Relaxed structures: R-3m RbDyS2(10-14) on F-43m InAs(110)

3 cells of RbDyS2(10-14) on 4 of InAs(110), with [20-2-1] along [1-10]; the film is strained by +0.4% and −3.5% in the plane and +1.0% along its normal. The learned potential PET-MAD placed the film on the substrate, for up to three pairs of terminations. DFT then relaxed up to 6 Å on each side of the interface, with the rest of the substrate held and the rest of the film rigid, and the same atoms of each slab alone.

The interface (44 As, 21 Dy, 44 In, 21 Rb and 42 S atoms), relaxed in r2SCAN+rVV10:
172
Lattice="8.6093 0 0 0 12.1754 0 0 0 57.6" pbc="T T F"
As 2.158 1.722 7.187
As 6.462 1.722 7.187
As 2.158 7.81 7.187
As 6.462 7.81 7.187
In 0.003 0.433 7.919
In 4.308 0.433 7.919
In 0.003 6.521 7.919
In 4.308 6.521 7.919
In 2.162 3.034 9.498
In 6.467 3.034 9.498
In 2.162 9.122 9.498
In 6.467 9.122 9.498
As 0.009 4.554 9.62
As 4.314 4.554 9.62
As 0.009 10.642 9.62
As 4.314 10.642 9.62
As 2.156 1.553 11.714
As 6.461 1.553 11.714
As 2.156 7.641 11.714
As 6.461 7.641 11.714
In 0.003 0.021 11.773
In 4.308 0.021 11.773
In 0.003 6.109 11.773
In 4.308 6.109 11.773
In 2.152 3.044 13.89
In 6.457 3.044 13.89
As 0 4.566 13.89
As 4.305 4.566 13.89
In 2.152 9.132 13.89
In 6.457 9.132 13.89
As 0 10.653 13.89
As 4.305 10.653 13.89
In 0 0 16.042
In 4.305 0 16.042
As 2.152 1.522 16.042
As 6.457 1.522 16.042
In 0 6.088 16.042
In 4.305 6.088 16.042
As 2.152 7.61 16.042
As 6.457 7.61 16.042
In 2.152 3.044 18.195
In 6.457 3.044 18.195
As 0 4.566 18.195
As 4.305 4.566 18.195
In 2.152 9.132 18.195
In 6.457 9.132 18.195
As 0 10.653 18.195
As 4.305 10.653 18.195
In 0 0 20.347
In 4.305 0 20.347
As 2.152 1.522 20.347
As 6.457 1.522 20.347
In 0 6.088 20.347
In 4.305 6.088 20.347
As 2.152 7.61 20.347
As 6.457 7.61 20.347
In 2.152 3.044 22.499
In 6.457 3.044 22.499
As 0 4.566 22.499
As 4.305 4.566 22.499
In 2.152 9.132 22.499
In 6.457 9.132 22.499
As 0 10.653 22.499
As 4.305 10.653 22.499
As 6.445 1.443 24.588
As 2.159 1.482 24.63
In 4.304 6.124 24.634
In 0.003 6.177 24.581
As 2.173 7.675 24.697
As 6.439 7.668 24.662
In 0.009 12.129 24.661
In 4.29 12.098 24.722
As 8.584 4.524 26.611
In 6.433 3.014 26.674
In 2.184 3.119 26.686
As 4.338 4.578 26.754
As 0.005 10.552 26.826
In 6.374 9.086 26.902
In 2.234 9.098 26.958
As 4.301 10.738 27.031
In 0.02 0.453 28.378
In 8.581 6.365 28.416
In 4.274 0.514 28.942
In 4.303 6.053 28.941
As 6.538 1.81 28.973
As 2.06 1.892 28.979
As 2.139 7.586 29.121
As 6.435 7.648 29.087
S 4.11 4.749 31.214
Rb 6.771 10.598 31.154
S 4.195 0.474 31.587
Dy 2.328 2.62 31.898
Dy 2.399 6.827 32.044
S 4.212 8.759 31.962
Rb 6.679 2.705 32.067
S 0.574 0.552 32.24
S 0.616 4.691 32.217
Rb 6.688 6.673 32.151
S 0.543 8.769 32.348
Dy 2.433 10.677 32.25
S 2.567 2.624 34.613
S 2.534 6.686 34.757
Rb 5.063 0.563 34.894
S 2.522 10.773 34.857
Dy 0.666 0.612 34.998
Dy 0.726 4.661 34.986
Rb 5.013 4.674 34.992
Dy 0.663 8.716 35.051
Rb 5.025 8.748 35.064
S 7.492 2.653 35.269
S 7.492 6.667 35.289
S 7.495 10.758 35.282
S 0.821 0.601 37.767
S 0.821 4.66 37.767
S 0.821 8.718 37.767
Rb 3.292 2.639 38.023
Dy 7.599 2.636 38.02
Rb 3.292 6.698 38.023
Dy 7.599 6.694 38.02
Rb 3.292 10.757 38.023
Dy 7.599 10.753 38.02
S 5.765 0.618 38.276
S 5.765 4.676 38.276
S 5.765 8.735 38.276
S 7.666 2.631 40.78
S 7.666 6.689 40.78
S 7.666 10.748 40.78
Rb 1.527 0.61 41.035
Dy 5.835 0.607 41.033
Rb 1.527 4.669 41.035
Dy 5.835 4.665 41.033
Rb 1.527 8.727 41.035
Dy 5.835 8.723 41.033
S 4 2.647 41.288
S 4 6.705 41.288
S 4 10.764 41.288
S 5.901 0.601 43.792
S 5.901 4.66 43.792
S 5.901 8.718 43.792
Dy 4.07 2.636 44.045
Rb 8.372 2.639 44.047
Dy 4.07 6.694 44.045
Rb 8.372 6.698 44.047
Dy 4.07 10.753 44.045
Rb 8.372 10.757 44.047
S 2.235 0.618 44.3
S 2.235 4.676 44.3
S 2.235 8.735 44.3
S 4.156 2.642 46.825
S 4.156 6.7 46.825
S 4.156 10.759 46.825
Dy 2.359 0.611 47.07
Rb 6.591 0.613 47.094
Dy 2.359 4.669 47.07
Rb 6.591 4.671 47.094
Dy 2.359 8.728 47.07
Rb 6.591 8.729 47.094
S 0.483 2.642 47.21
S 0.483 6.7 47.21
S 0.483 10.759 47.21
S 2.318 0.613 49.833
Dy 0.435 2.642 49.85
S 2.318 4.671 49.833
Dy 0.435 6.701 49.85
S 2.318 8.73 49.833
Dy 0.435 10.759 49.85
S 7.357 0.613 50.318
S 7.357 4.671 50.318
S 7.357 8.73 50.318
Rb 4.805 2.642 50.403
Rb 4.805 6.701 50.403
Rb 4.805 10.759 50.403

The strained slab of R-3m RbDyS2(10-14) alone (21 Dy, 21 Rb and 42 S atoms), relaxed in r2SCAN+rVV10:
84
Lattice="8.6093 0 0 0 12.1754 0 0 0 32" pbc="T T F"
Rb 6.856 2.636 6.644
Rb 6.856 6.694 6.648
Rb 6.856 10.752 6.636
S 4.296 0.606 6.742
S 4.296 4.665 6.744
S 4.294 8.723 6.738
S 0.731 0.606 7.226
Dy 2.607 2.635 7.216
S 0.732 4.664 7.226
Dy 2.606 6.694 7.215
S 0.731 8.723 7.226
Dy 2.606 10.752 7.215
S 2.562 2.635 9.835
S 2.563 6.694 9.834
S 2.563 10.752 9.834
Dy 0.689 0.605 9.981
Rb 5.07 0.606 9.971
Dy 0.69 4.664 9.981
Rb 5.069 4.664 9.973
Dy 0.69 8.723 9.981
Rb 5.072 8.723 9.964
S 7.509 2.635 10.22
S 7.509 6.693 10.221
S 7.509 10.752 10.221
S 0.821 0.601 12.743
S 0.821 4.66 12.743
S 0.821 8.718 12.743
Rb 3.292 2.639 12.998
Dy 7.599 2.636 12.996
Rb 3.292 6.698 12.998
Dy 7.599 6.694 12.996
Rb 3.292 10.757 12.998
Dy 7.599 10.753 12.996
S 5.765 0.618 13.251
S 5.765 4.676 13.251
S 5.765 8.735 13.251
S 7.666 2.631 15.755
S 7.666 6.689 15.755
S 7.666 10.748 15.755
Rb 1.527 0.61 16.01
Dy 5.835 0.607 16.008
Rb 1.527 4.669 16.01
Dy 5.835 4.665 16.008
Rb 1.527 8.727 16.01
Dy 5.835 8.723 16.008
S 4 2.647 16.264
S 4 6.705 16.264
S 4 10.764 16.264
S 5.901 0.601 18.767
S 5.901 4.66 18.767
S 5.901 8.718 18.767
Dy 4.07 2.636 19.02
Rb 8.372 2.639 19.022
Dy 4.07 6.694 19.02
Rb 8.372 6.698 19.022
Dy 4.07 10.753 19.02
Rb 8.372 10.757 19.022
S 2.235 0.618 19.276
S 2.235 4.676 19.276
S 2.235 8.735 19.276
S 4.155 2.642 21.8
S 4.155 6.7 21.8
S 4.155 10.759 21.8
Dy 2.359 0.611 22.045
Dy 2.359 4.669 22.045
Dy 2.359 8.728 22.045
Rb 6.591 0.613 22.069
Rb 6.591 4.671 22.069
Rb 6.591 8.729 22.069
S 0.483 2.642 22.185
S 0.483 6.7 22.185
S 0.483 10.759 22.185
S 2.318 0.613 24.808
Dy 0.435 2.642 24.825
S 2.318 4.671 24.808
Dy 0.435 6.701 24.825
S 2.318 8.73 24.808
Dy 0.435 10.759 24.825
S 7.357 0.613 25.293
S 7.357 4.671 25.293
S 7.357 8.73 25.293
Rb 4.805 2.642 25.378
Rb 4.805 6.701 25.378
Rb 4.805 10.759 25.378
